Relaxed structures from a DFT study of these cases:
- a 2-atom Al cluster on bare monoclinic HfO2(-111)
- a single Al adatom on bare monoclinic HfO2(-111)
- a 3-atom Al cluster on bare monoclinic HfO2(-111)
- a 4-atom Al cluster on bare monoclinic HfO2(-111)
- a 5-atom Al cluster on bare monoclinic HfO2(-111)
- a 6-atom Al cluster on bare monoclinic HfO2(-111)

They can include metastable forms and reference structures, such as a clean host or a free molecule. Learned potentials proposed many of the starting structures, and made any amorphous part.

A slab (AlHf36O72, net moment 1 μB), relaxed in r2SCAN+rVV10 with the first 36 atoms held:
109
Lattice="11.8704 0 0 -4.9449 11.0328 0 0 0 27.3" pbc="T T F"
O 7.924 3.174 2
O 2.319 6.852 2
O -3.286 10.529 2
O 10.59 0.416 2.448
O 4.985 4.093 2.448
O -0.62 7.771 2.448
O 4.385 0.5 2.553
O -1.22 4.177 2.553
O 5.045 7.855 2.553
O 8.164 0.628 2.949
Hf 9.442 2.306 2.904
O 2.559 4.306 2.949
Hf 3.837 5.984 2.904
O -3.046 7.983 2.949
Hf -1.768 9.662 2.904
O 1.771 1.988 3.136
O 8.036 5.665 3.136
O 2.431 9.343 3.136
Hf 3.79 2.556 3.16
Hf -1.815 6.234 3.16
Hf 4.451 9.911 3.16
Hf 6.25 0.095 3.445
Hf 0.579 0.316 3.425
Hf 0.645 3.772 3.445
Hf 6.844 3.994 3.425
Hf 6.91 7.45 3.445
Hf 1.239 7.671 3.425
O 5.826 2.098 3.943
O 0.221 5.776 3.943
O 6.486 9.454 3.943
O -0.571 2.208 4.154
O 5.695 5.886 4.154
O 0.09 9.564 4.154
O 8.513 3.06 4.492
O 2.908 6.738 4.492
O -2.697 10.416 4.492
O 3.74 2.891 5.13
O -1.871 6.578 5.132
O 4.398 10.248 5.134
O 6.635 0.181 5.501
O 1.031 3.854 5.497
O 7.305 7.541 5.504
O 0.225 0.257 5.736
O 6.493 3.941 5.733
O 0.886 7.625 5.736
Hf 5.487 2.026 6.033
Hf -0.128 5.709 6.04
Hf 6.145 9.378 6.035
O 4.208 0.434 6.205
O -1.391 4.101 6.19
O 4.877 7.783 6.191
Hf -0.287 2.243 6.273
Hf 5.984 5.923 6.277
Hf 0.367 9.605 6.297
Hf 8.54 3.537 6.499
Hf 2.935 7.207 6.488
Hf -2.674 10.89 6.496
O 9.64 1.67 6.572
O 4.041 5.35 6.574
O -1.575 9.037 6.591
Hf 8.372 0.082 6.741
Hf 2.766 3.756 6.732
Hf -2.823 7.421 6.765
O 1.761 1.837 7.038
O 8.024 5.517 7.05
O 2.43 9.19 7.04
O 7.215 1.918 7.282
O 1.621 5.6 7.26
O -3.993 9.279 7.301
O 4.52 2.889 7.645
O -1.106 6.541 7.644
O 5.166 10.237 7.646
O -0.27 2.711 8.284
O 6.001 6.402 8.286
O 0.432 10.107 8.292
O 8.826 3.555 8.611
O 3.228 7.257 8.611
O -2.39 10.942 8.65
O 8.022 0.001 8.84
O 2.419 3.695 8.81
O -3.181 7.351 8.867
Hf 1.385 1.8 9.337
Hf 7.612 2.009 9.332
Hf 1.989 5.682 9.313
Hf 2.074 9.102 9.267
Hf -3.619 9.362 9.336
Hf 7.668 5.463 9.351
O 0.873 7.454 9.497
O 0.204 0.111 9.616
Hf 4.463 3.275 9.609
O 6.482 3.795 9.615
Hf 5.109 10.578 9.618
Hf -1.15 6.842 9.679
O 0.095 5.122 9.816
O 6.348 8.833 9.838
O 5.716 1.487 9.9
Hf -1.206 3.46 9.885
Hf 5.07 7.153 9.878
Hf -0.591 10.983 9.85
O 9.47 1.595 10.225
O 3.868 5.287 10.207
O -1.682 8.938 10.167
O 3.261 1.759 10.291
O -2.356 5.302 10.34
O 3.905 9.039 10.316
O 0.319 2.593 10.776
O 6.582 6.278 10.775
O 0.89 9.784 10.798
Al -0.412 8.915 11.812

A slab (AlHf36O72, net moment 1 μB), relaxed in r2SCAN+rVV10 with the first 36 atoms held:
109
Lattice="11.8704 0 0 -4.9449 11.0328 0 0 0 27.3" pbc="T T F"
O 7.924 3.174 2
O 2.319 6.852 2
O -3.286 10.529 2
O 10.59 0.416 2.448
O 4.985 4.093 2.448
O -0.62 7.771 2.448
O 4.385 0.5 2.553
O -1.22 4.177 2.553
O 5.045 7.855 2.553
O 8.164 0.628 2.949
Hf 9.442 2.306 2.904
O 2.559 4.306 2.949
Hf 3.837 5.984 2.904
O -3.046 7.983 2.949
Hf -1.768 9.662 2.904
O 1.771 1.988 3.136
O 8.036 5.665 3.136
O 2.431 9.343 3.136
Hf 3.79 2.556 3.16
Hf -1.815 6.234 3.16
Hf 4.451 9.911 3.16
Hf 6.25 0.095 3.445
Hf 0.579 0.316 3.425
Hf 0.645 3.772 3.445
Hf 6.844 3.994 3.425
Hf 6.91 7.45 3.445
Hf 1.239 7.671 3.425
O 5.826 2.098 3.943
O 0.221 5.776 3.943
O 6.486 9.454 3.943
O -0.571 2.208 4.154
O 5.695 5.886 4.154
O 0.09 9.564 4.154
O 8.513 3.06 4.492
O 2.908 6.738 4.492
O -2.697 10.416 4.492
O 3.742 2.896 5.127
O -1.868 6.584 5.135
O 4.396 10.261 5.126
O 6.638 0.18 5.499
O 1.035 3.858 5.495
O 7.301 7.535 5.503
O 0.229 0.268 5.734
O 6.494 3.944 5.733
O 0.885 7.621 5.737
Hf 5.492 2.018 6.031
Hf -0.124 5.708 6.032
Hf 6.142 9.386 6.055
O 4.213 0.43 6.197
O -1.393 4.11 6.169
O 4.873 7.783 6.182
Hf -0.294 2.244 6.27
Hf 5.984 5.925 6.272
Hf 0.378 9.603 6.28
Hf 8.539 3.548 6.492
Hf 2.934 7.224 6.501
Hf -2.675 10.864 6.486
O 9.653 1.68 6.596
O 4.039 5.354 6.57
O -1.561 9.024 6.579
Hf 2.778 3.777 6.718
Hf 8.389 0.069 6.752
Hf -2.846 7.444 6.762
O 1.779 1.831 7.027
O 8.029 5.522 7.047
O 2.412 9.197 7.051
O 7.229 1.925 7.275
O 1.611 5.597 7.277
O -3.981 9.281 7.289
O 4.521 2.891 7.634
O 5.137 10.213 7.632
O -1.096 6.543 7.66
O -0.204 2.804 8.274
O 6 6.399 8.277
O 0.395 10.095 8.293
O 8.867 3.582 8.602
O 3.219 7.236 8.611
O -2.38 10.943 8.625
O 2.432 3.678 8.811
O 8.022 0.003 8.86
O -3.187 7.377 8.856
Hf 1.523 1.756 9.196
Hf 7.602 2.019 9.323
Hf 7.679 5.489 9.344
Hf 2.004 5.671 9.331
Hf 2.052 9.127 9.348
O 0.127 0.186 9.385
Hf -3.6 9.388 9.406
Hf 4.491 3.25 9.6
O 6.504 3.808 9.6
Hf -1.135 6.896 9.627
O 0.875 7.443 9.619
Hf 5.05 10.551 9.674
Hf -1.222 3.463 9.83
O 6.338 8.838 9.786
O 5.71 1.488 9.864
O 0.128 5.09 9.928
Hf 5.073 7.161 9.868
Hf -0.527 10.827 9.902
O 9.442 1.677 10.223
O 3.87 5.272 10.214
O -1.665 8.916 10.164
O 3.296 1.729 10.281
O -2.325 5.341 10.312
O 3.889 8.987 10.344
O 0.276 2.338 10.815
O 6.596 6.291 10.769
O 0.99 9.948 10.784
Al 0.131 0.608 11.468

A slab (AlHf36O72, net moment 1 μB), relaxed in r2SCAN+rVV10 with the first 36 atoms held:
109
Lattice="11.8704 0 0 -4.9449 11.0328 0 0 0 27.3" pbc="T T F"
O 7.924 3.174 2
O 2.319 6.852 2
O -3.286 10.529 2
O 10.59 0.416 2.448
O 4.985 4.093 2.448
O -0.62 7.771 2.448
O 4.385 0.5 2.553
O -1.22 4.177 2.553
O 5.045 7.855 2.553
O 8.164 0.628 2.949
Hf 9.442 2.306 2.904
O 2.559 4.306 2.949
Hf 3.837 5.984 2.904
O -3.046 7.983 2.949
Hf -1.768 9.662 2.904
O 1.771 1.988 3.136
O 8.036 5.665 3.136
O 2.431 9.343 3.136
Hf 3.79 2.556 3.16
Hf -1.815 6.234 3.16
Hf 4.451 9.911 3.16
Hf 6.25 0.095 3.445
Hf 0.579 0.316 3.425
Hf 0.645 3.772 3.445
Hf 6.844 3.994 3.425
Hf 6.91 7.45 3.445
Hf 1.239 7.671 3.425
O 5.826 2.098 3.943
O 0.221 5.776 3.943
O 6.486 9.454 3.943
O -0.571 2.208 4.154
O 5.695 5.886 4.154
O 0.09 9.564 4.154
O 8.513 3.06 4.492
O 2.908 6.738 4.492
O -2.697 10.416 4.492
O 3.733 2.898 5.13
O -1.868 6.568 5.129
O 4.398 10.249 5.132
O 6.637 0.177 5.497
O 1.029 3.846 5.499
O 7.298 7.54 5.495
O 0.23 0.268 5.734
O 6.49 3.94 5.733
O 0.885 7.62 5.735
Hf 5.479 2.027 6.031
Hf -0.106 5.699 6.041
Hf 6.143 9.377 6.033
O 4.216 0.429 6.198
O -1.385 4.105 6.225
O 4.87 7.789 6.193
Hf -0.293 2.24 6.286
Hf 5.983 5.924 6.269
Hf 0.378 9.594 6.276
Hf 8.534 3.533 6.488
Hf 2.924 7.205 6.514
Hf -2.67 10.889 6.486
O 9.632 1.668 6.56
O 4.048 5.354 6.583
O -1.569 9.032 6.572
Hf 8.371 0.071 6.743
Hf 2.767 3.78 6.747
Hf -2.835 7.435 6.737
O 8.034 5.513 7.032
O 2.423 9.189 7.047
O 1.767 1.841 7.058
O 7.214 1.912 7.278
O 1.616 5.593 7.274
O -3.989 9.285 7.275
O 4.515 2.885 7.641
O -1.085 6.576 7.639
O 5.186 10.249 7.649
O -0.286 2.637 8.315
O 6.034 6.451 8.259
O 0.402 10.063 8.289
O 8.822 3.547 8.605
O 3.222 7.258 8.644
O -2.39 10.935 8.614
O 2.434 3.681 8.834
O -3.171 7.375 8.821
O 3.092 11.029 8.837
Hf 1.459 1.752 9.281
Hf 7.589 1.989 9.326
Hf 7.658 5.475 9.327
Hf -3.596 9.369 9.329
Hf 2.055 5.669 9.423
Hf 2.072 9.117 9.351
Hf 4.471 3.231 9.612
O 6.495 3.787 9.602
Hf -1.147 6.897 9.605
O 0.872 7.436 9.646
Hf 5.132 10.578 9.62
O 0.234 0.141 9.693
O 5.7 1.467 9.85
Hf -1.309 3.451 9.844
O 0.05 5.077 9.774
O 6.367 8.852 9.824
Hf 5.091 7.163 9.859
Hf -0.518 10.814 9.884
O 4.02 5.269 10.115
O 9.47 1.613 10.241
O -1.732 8.962 10.213
O 3.269 1.674 10.314
O -2.361 5.361 10.263
O 3.941 9.05 10.327
O 0.445 2.696 10.799
O 6.619 6.305 10.759
O 0.995 9.944 10.778
Al 0.767 4.285 11.678

A slab (AlHf36O72, net moment 1 μB), relaxed in r2SCAN+rVV10 with the first 36 atoms held:
109
Lattice="11.8704 0 0 -4.9449 11.0328 0 0 0 27.3" pbc="T T F"
O 7.924 3.174 2
O 2.319 6.852 2
O -3.286 10.529 2
O 10.59 0.416 2.448
O 4.985 4.093 2.448
O -0.62 7.771 2.448
O 4.385 0.5 2.553
O -1.22 4.177 2.553
O 5.045 7.855 2.553
O 8.164 0.628 2.949
Hf 9.442 2.306 2.904
O 2.559 4.306 2.949
Hf 3.837 5.984 2.904
O -3.046 7.983 2.949
Hf -1.768 9.662 2.904
O 1.771 1.988 3.136
O 8.036 5.665 3.136
O 2.431 9.343 3.136
Hf 3.79 2.556 3.16
Hf -1.815 6.234 3.16
Hf 4.451 9.911 3.16
Hf 6.25 0.095 3.445
Hf 0.579 0.316 3.425
Hf 0.645 3.772 3.445
Hf 6.844 3.994 3.425
Hf 6.91 7.45 3.445
Hf 1.239 7.671 3.425
O 5.826 2.098 3.943
O 0.221 5.776 3.943
O 6.486 9.454 3.943
O -0.571 2.208 4.154
O 5.695 5.886 4.154
O 0.09 9.564 4.154
O 8.513 3.06 4.492
O 2.908 6.738 4.492
O -2.697 10.416 4.492
O 3.754 2.918 5.122
O -1.881 6.593 5.133
O 4.393 10.245 5.135
O 6.638 0.172 5.497
O 1.031 3.858 5.489
O 7.312 7.539 5.509
O 0.213 0.254 5.742
O 6.51 3.96 5.748
O 0.895 7.633 5.723
Hf 5.489 2.022 6.027
Hf -0.129 5.716 6.022
Hf 6.16 9.37 6.047
O 4.203 0.444 6.166
O -1.393 4.104 6.172
O 4.872 7.785 6.167
Hf -0.291 2.245 6.268
Hf 5.995 5.937 6.284
Hf 0.359 9.605 6.277
Hf 8.546 3.55 6.507
Hf 2.938 7.218 6.492
Hf -2.691 10.891 6.486
O 9.64 1.661 6.585
O 4.061 5.355 6.612
O -1.569 9.045 6.578
Hf 8.368 0.075 6.738
Hf 2.768 3.762 6.713
Hf -2.814 7.451 6.809
O 1.757 1.849 7.011
O 8.042 5.54 7.111
O 2.393 9.187 7.083
O 1.631 5.602 7.25
O 7.21 1.911 7.274
O -3.993 9.267 7.325
O 4.519 2.864 7.643
O -1.089 6.552 7.605
O 5.129 10.194 7.654
O -0.251 2.754 8.274
O 6.053 6.511 8.285
O 0.402 10.163 8.281
O 8.847 3.517 8.591
O 3.264 7.267 8.609
O -2.359 10.95 8.571
O 7.993 0.009 8.848
O 2.441 3.698 8.79
O -3.041 7.451 8.996
Hf 1.398 1.813 9.311
Hf 7.604 2.014 9.315
Hf 2.044 5.67 9.302
Hf 2.008 9.105 9.29
Hf 7.682 5.494 9.376
O 0.168 0.15 9.475
O 6.494 3.834 9.548
O 0.904 7.408 9.457
Hf -3.623 9.449 9.454
Hf 4.477 3.303 9.593
Hf 5.078 10.585 9.612
Hf -1.07 6.603 9.655
Hf -0.63 11.031 9.803
Hf -1.212 3.381 9.9
O 0.199 5.026 9.923
Hf 5.079 7.197 9.874
O 6.333 8.891 9.949
O 5.721 1.526 9.952
O 9.46 1.58 10.234
O 3.906 5.295 10.196
O 3.261 1.799 10.278
O 3.843 9.056 10.319
O 9.506 5.174 10.37
O 0.317 2.5 10.779
O 6.581 6.29 10.78
O 0.63 9.738 10.792
O -2.077 9.808 10.797
Al -0.762 8.676 11.592

A slab (AlHf36O72, net moment 1 μB), relaxed in PBEsol with the first 36 atoms held:
109
Lattice="11.8704 0 0 -4.9449 11.0328 0 0 0 27.3" pbc="T T F"
O 7.924 3.174 2
O 2.319 6.852 2
O -3.286 10.529 2
O 10.59 0.416 2.448
O 4.985 4.093 2.448
O -0.62 7.771 2.448
O 4.385 0.5 2.553
O -1.22 4.177 2.553
O 5.045 7.855 2.553
O 8.164 0.628 2.949
Hf 9.442 2.306 2.904
O 2.559 4.306 2.949
Hf 3.837 5.984 2.904
O -3.046 7.983 2.949
Hf -1.768 9.662 2.904
O 1.771 1.988 3.136
O 8.036 5.665 3.136
O 2.431 9.343 3.136
Hf 3.79 2.556 3.16
Hf -1.815 6.234 3.16
Hf 4.451 9.911 3.16
Hf 6.25 0.095 3.445
Hf 0.579 0.316 3.425
Hf 0.645 3.772 3.445
Hf 6.844 3.994 3.425
Hf 6.91 7.45 3.445
Hf 1.239 7.671 3.425
O 5.826 2.098 3.943
O 0.221 5.776 3.943
O 6.486 9.454 3.943
O -0.571 2.208 4.154
O 5.695 5.886 4.154
O 0.09 9.564 4.154
O 8.513 3.06 4.492
O 2.908 6.738 4.492
O -2.697 10.416 4.492
O 3.74 2.893 5.127
O -1.87 6.579 5.134
O 4.394 10.256 5.126
O 6.636 0.18 5.497
O 1.032 3.859 5.493
O 7.298 7.535 5.5
O 0.23 0.266 5.729
O 6.495 3.942 5.729
O 0.887 7.619 5.732
Hf 5.488 2.013 6.025
Hf -0.128 5.703 6.026
Hf 6.139 9.381 6.047
O 4.209 0.427 6.196
O -1.396 4.106 6.171
O 4.869 7.779 6.18
Hf -0.292 2.245 6.268
Hf 5.986 5.926 6.269
Hf 0.379 9.604 6.278
Hf 8.534 3.542 6.492
Hf 2.928 7.221 6.501
Hf -2.681 10.861 6.486
O 9.652 1.679 6.594
O 4.039 5.354 6.57
O -1.562 9.024 6.576
Hf 2.778 3.778 6.721
Hf 8.389 0.07 6.753
Hf -2.846 7.445 6.763
O 1.774 1.83 7.026
O 8.024 5.52 7.048
O 2.406 9.196 7.052
O 7.229 1.921 7.273
O 1.611 5.594 7.274
O -3.982 9.276 7.285
O 4.518 2.889 7.627
O 5.136 10.211 7.627
O -1.098 6.546 7.652
O -0.206 2.805 8.27
O 6.002 6.409 8.273
O 0.393 10.097 8.291
O 8.862 3.578 8.604
O 3.213 7.236 8.612
O -2.382 10.941 8.622
O 2.43 3.675 8.81
O 8.021 0 8.857
O -3.188 7.374 8.853
Hf 1.519 1.75 9.196
Hf 7.603 2.016 9.321
Hf 7.676 5.483 9.337
Hf 2.004 5.669 9.327
Hf 2.047 9.122 9.342
O 0.124 0.18 9.378
Hf -3.598 9.387 9.4
Hf 4.488 3.246 9.592
O 6.501 3.802 9.595
Hf -1.139 6.892 9.618
O 0.872 7.439 9.621
Hf 5.046 10.545 9.662
Hf -1.221 3.462 9.825
O 6.34 8.838 9.804
O 5.711 1.488 9.872
O 0.124 5.092 9.927
Hf 5.073 7.157 9.864
Hf -0.528 10.825 9.898
O 9.446 1.668 10.222
O 3.869 5.268 10.205
O -1.669 8.913 10.16
O 3.298 1.724 10.273
O -2.327 5.34 10.301
O 3.888 8.985 10.335
O 0.273 2.345 10.809
O 6.588 6.279 10.764
O 0.985 9.94 10.779
Al 0.105 0.608 11.463

A slab (AlHf36O72, net moment 1 μB), relaxed in rev-vdW-DF2 with the first 36 atoms held:
109
Lattice="11.8704 0 0 -4.9449 11.0328 0 0 0 27.3" pbc="T T F"
O 7.924 3.174 2
O 2.319 6.852 2
O -3.286 10.529 2
O 10.59 0.416 2.448
O 4.985 4.093 2.448
O -0.62 7.771 2.448
O 4.385 0.5 2.553
O -1.22 4.177 2.553
O 5.045 7.855 2.553
O 8.164 0.628 2.949
Hf 9.442 2.306 2.904
O 2.559 4.306 2.949
Hf 3.837 5.984 2.904
O -3.046 7.983 2.949
Hf -1.768 9.662 2.904
O 1.771 1.988 3.136
O 8.036 5.665 3.136
O 2.431 9.343 3.136
Hf 3.79 2.556 3.16
Hf -1.815 6.234 3.16
Hf 4.451 9.911 3.16
Hf 6.25 0.095 3.445
Hf 0.579 0.316 3.425
Hf 0.645 3.772 3.445
Hf 6.844 3.994 3.425
Hf 6.91 7.45 3.445
Hf 1.239 7.671 3.425
O 5.826 2.098 3.943
O 0.221 5.776 3.943
O 6.486 9.454 3.943
O -0.571 2.208 4.154
O 5.695 5.886 4.154
O 0.09 9.564 4.154
O 8.513 3.06 4.492
O 2.908 6.738 4.492
O -2.697 10.416 4.492
O 3.736 2.896 5.142
O -1.873 6.582 5.149
O 4.392 10.261 5.14
O 6.641 0.183 5.511
O 1.037 3.861 5.508
O 7.303 7.537 5.515
O 6.491 3.941 5.75
O 0.226 0.265 5.751
O 0.883 7.618 5.754
Hf 5.488 2.018 6.046
Hf -0.127 5.707 6.048
Hf 6.139 9.383 6.068
O 4.207 0.427 6.212
O -1.398 4.106 6.189
O 4.865 7.779 6.194
Hf -0.291 2.247 6.293
Hf 5.985 5.928 6.294
Hf 0.379 9.606 6.303
Hf 8.531 3.539 6.513
Hf 2.925 7.216 6.523
Hf -2.683 10.858 6.507
O 9.652 1.674 6.619
O 4.039 5.349 6.597
O -1.562 9.019 6.601
Hf 8.386 0.062 6.78
Hf 2.775 3.769 6.753
Hf -2.848 7.436 6.791
O 1.771 1.827 7.06
O 8.023 5.518 7.077
O 2.407 9.194 7.078
O 7.221 1.918 7.31
O 1.604 5.589 7.315
O -3.988 9.272 7.321
O 4.518 2.876 7.673
O -1.094 6.535 7.697
O 5.138 10.198 7.671
O -0.216 2.799 8.316
O 5.996 6.413 8.317
O 0.388 10.091 8.336
O 8.866 3.578 8.639
O 3.219 7.237 8.648
O -2.371 10.94 8.655
O 2.429 3.671 8.858
O -3.186 7.372 8.896
O 3.076 11.031 8.899
Hf 1.508 1.739 9.253
O 0.122 0.173 9.415
Hf 7.598 2.014 9.369
Hf 7.672 5.485 9.393
Hf 2.001 5.667 9.38
Hf 2.05 9.125 9.398
Hf -3.604 9.386 9.445
O 6.493 3.805 9.642
Hf 4.479 3.24 9.652
Hf -1.143 6.891 9.678
O 0.869 7.442 9.67
Hf 5.056 10.554 9.716
O 5.709 1.483 9.931
Hf -1.228 3.46 9.886
Hf 5.065 7.156 9.927
O 6.345 8.838 9.879
O 0.124 5.088 9.99
Hf -0.535 10.82 9.961
O -1.678 8.914 10.238
O 9.438 1.665 10.292
O 3.862 5.271 10.282
O 3.286 1.716 10.354
O -2.335 5.335 10.379
O 3.889 8.986 10.408
O 6.591 6.278 10.834
O 0.991 9.94 10.849
O 0.273 2.345 10.884
Al 0.107 0.64 11.627

A slab (Al2Hf36O72), relaxed in r2SCAN+rVV10 with the first 36 atoms held:
110
Lattice="11.8704 0 0 -4.9449 11.0328 0 0 0 27.3" pbc="T T F"
O 7.924 3.174 2
O 2.319 6.852 2
O -3.286 10.529 2
O 10.59 0.416 2.448
O 4.985 4.093 2.448
O -0.62 7.771 2.448
O 4.385 0.5 2.553
O -1.22 4.177 2.553
O 5.045 7.855 2.553
O 8.164 0.628 2.949
Hf 9.442 2.306 2.904
O 2.559 4.306 2.949
Hf 3.837 5.984 2.904
O -3.046 7.983 2.949
Hf -1.768 9.662 2.904
O 1.771 1.988 3.136
O 8.036 5.665 3.136
O 2.431 9.343 3.136
Hf 3.79 2.556 3.16
Hf -1.815 6.234 3.16
Hf 4.451 9.911 3.16
Hf 6.25 0.095 3.445
Hf 0.579 0.316 3.425
Hf 0.645 3.772 3.445
Hf 6.844 3.994 3.425
Hf 6.91 7.45 3.445
Hf 1.239 7.671 3.425
O 5.826 2.098 3.943
O 0.221 5.776 3.943
O 6.486 9.454 3.943
O -0.571 2.208 4.154
O 5.695 5.886 4.154
O 0.09 9.564 4.154
O 8.513 3.06 4.492
O 2.908 6.738 4.492
O -2.697 10.416 4.492
O 3.734 2.901 5.129
O -1.865 6.574 5.13
O 4.4 10.246 5.127
O 6.637 0.175 5.494
O 1.04 3.865 5.502
O 7.294 7.538 5.498
O 0.228 0.263 5.735
O 6.489 3.946 5.742
O 0.887 7.611 5.738
Hf 5.481 2.029 6.035
Hf -0.12 5.7 6.033
Hf 6.149 9.381 6.032
O 4.215 0.424 6.181
O -1.388 4.107 6.18
O 4.869 7.79 6.207
Hf -0.281 2.244 6.275
Hf 5.976 5.926 6.301
Hf 0.374 9.595 6.271
Hf 8.541 3.535 6.486
Hf 2.934 7.212 6.496
Hf -2.668 10.895 6.498
O 9.649 1.671 6.58
O 4.032 5.356 6.6
O -1.566 9.023 6.58
Hf 8.372 0.081 6.729
Hf -2.84 7.436 6.739
Hf 2.781 3.744 6.761
O 1.758 1.837 7.046
O 8.044 5.512 7.028
O 2.424 9.188 7.037
O 7.229 1.924 7.256
O 1.614 5.604 7.304
O -3.991 9.274 7.278
O 4.496 2.852 7.639
O -1.101 6.553 7.646
O 5.183 10.247 7.644
O -0.261 2.741 8.278
O 6.048 6.421 8.289
O 0.397 10.079 8.278
O 8.837 3.584 8.608
O -2.373 10.911 8.606
O 3.226 7.261 8.664
O 8.025 0.025 8.801
O -3.187 7.36 8.836
O 2.425 3.676 8.858
Hf 1.41 1.79 9.348
Hf 7.6 2.006 9.308
Hf 7.673 5.425 9.274
Hf 1.992 5.684 9.336
Hf 2.047 9.158 9.33
Hf -3.589 9.368 9.325
O 6.482 3.769 9.498
O 0.224 0.126 9.596
Hf -1.155 6.904 9.614
O 0.867 7.47 9.593
Hf 5.129 10.653 9.603
Hf 4.463 3.157 9.664
O 5.711 1.438 9.832
Hf -1.187 3.486 9.872
O 0.094 5.162 9.855
Hf 5.023 7.34 9.858
O 6.387 8.857 9.91
Hf -0.538 10.816 9.883
O 9.482 1.617 10.198
O 3.938 5.217 10.173
O -1.736 8.951 10.219
O 3.253 1.625 10.334
O -2.353 5.368 10.312
O 3.921 9.144 10.277
O 0.32 2.599 10.769
O 6.489 6.085 10.791
O 0.981 9.935 10.774
Al 5.109 5.301 11.781
Al 4.487 7.639 13.051

A slab (Al2Hf36O72), relaxed in r2SCAN+rVV10 with the first 36 atoms held:
110
Lattice="11.8704 0 0 -4.9449 11.0328 0 0 0 27.3" pbc="T T F"
O 7.924 3.174 2
O 2.319 6.852 2
O -3.286 10.529 2
O 10.59 0.416 2.448
O 4.985 4.093 2.448
O -0.62 7.771 2.448
O 4.385 0.5 2.553
O -1.22 4.177 2.553
O 5.045 7.855 2.553
O 8.164 0.628 2.949
Hf 9.442 2.306 2.904
O 2.559 4.306 2.949
Hf 3.837 5.984 2.904
O -3.046 7.983 2.949
Hf -1.768 9.662 2.904
O 1.771 1.988 3.136
O 8.036 5.665 3.136
O 2.431 9.343 3.136
Hf 3.79 2.556 3.16
Hf -1.815 6.234 3.16
Hf 4.451 9.911 3.16
Hf 6.25 0.095 3.445
Hf 0.579 0.316 3.425
Hf 0.645 3.772 3.445
Hf 6.844 3.994 3.425
Hf 6.91 7.45 3.445
Hf 1.239 7.671 3.425
O 5.826 2.098 3.943
O 0.221 5.776 3.943
O 6.486 9.454 3.943
O -0.571 2.208 4.154
O 5.695 5.886 4.154
O 0.09 9.564 4.154
O 8.513 3.06 4.492
O 2.908 6.738 4.492
O -2.697 10.416 4.492
O 3.727 2.896 5.139
O -1.859 6.57 5.121
O 4.393 10.242 5.133
O 6.635 0.177 5.503
O 1.035 3.844 5.501
O 7.293 7.537 5.492
O 0.225 0.264 5.733
O 6.499 3.945 5.742
O 0.89 7.615 5.738
Hf 5.467 2.034 6.044
Hf -0.095 5.69 6.04
Hf 6.14 9.375 6.031
O 4.216 0.429 6.211
O -1.385 4.104 6.22
O 4.873 7.785 6.237
Hf -0.281 2.239 6.272
Hf 5.976 5.927 6.293
Hf 0.38 9.59 6.273
Hf 8.539 3.518 6.471
Hf 2.923 7.186 6.516
Hf -2.674 10.901 6.497
O 9.629 1.671 6.565
O 4.045 5.354 6.566
O -1.569 9.032 6.553
Hf 8.362 0.075 6.742
Hf -2.823 7.448 6.704
Hf 2.778 3.768 6.787
O 8.081 5.512 7.011
O 1.749 1.841 7.067
O 2.43 9.18 7.059
O 7.209 1.926 7.293
O 1.632 5.584 7.279
O -3.997 9.265 7.271
O -1.09 6.577 7.619
O 5.18 10.258 7.643
O 4.523 2.899 7.659
O -0.317 2.66 8.293
O 6.085 6.372 8.286
O 0.383 10.019 8.286
O 8.715 3.589 8.626
O -2.401 10.886 8.592
O 3.221 7.24 8.683
O 8.019 0.015 8.829
O -3.161 7.346 8.815
O 2.406 3.646 8.888
Hf 7.777 5.464 9.207
Hf -3.608 9.349 9.319
Hf 1.373 1.767 9.359
Hf 7.592 1.983 9.356
Hf 2.062 9.123 9.351
Hf 1.991 5.665 9.474
Hf -1.125 6.895 9.587
O 0.856 7.459 9.611
Hf 5.127 10.61 9.603
O 0.22 0.098 9.661
O 5.669 1.442 9.748
Hf 4.376 3.075 9.695
O 0.054 5.128 9.724
O 4.29 5.176 9.831
O 6.364 8.827 9.841
Hf -1.199 3.466 9.874
Hf 5.003 7.26 9.862
Hf -0.56 10.758 9.874
O 6.588 3.791 10.123
O 9.452 1.608 10.219
O -1.745 8.942 10.221
O 3.204 1.537 10.345
O -2.33 5.36 10.306
O 3.938 9.107 10.288
O 0.287 2.602 10.782
O 6.736 6.288 10.786
O 0.988 9.951 10.778
Al 5.839 4.921 11.427
Al 3.459 5.35 11.817
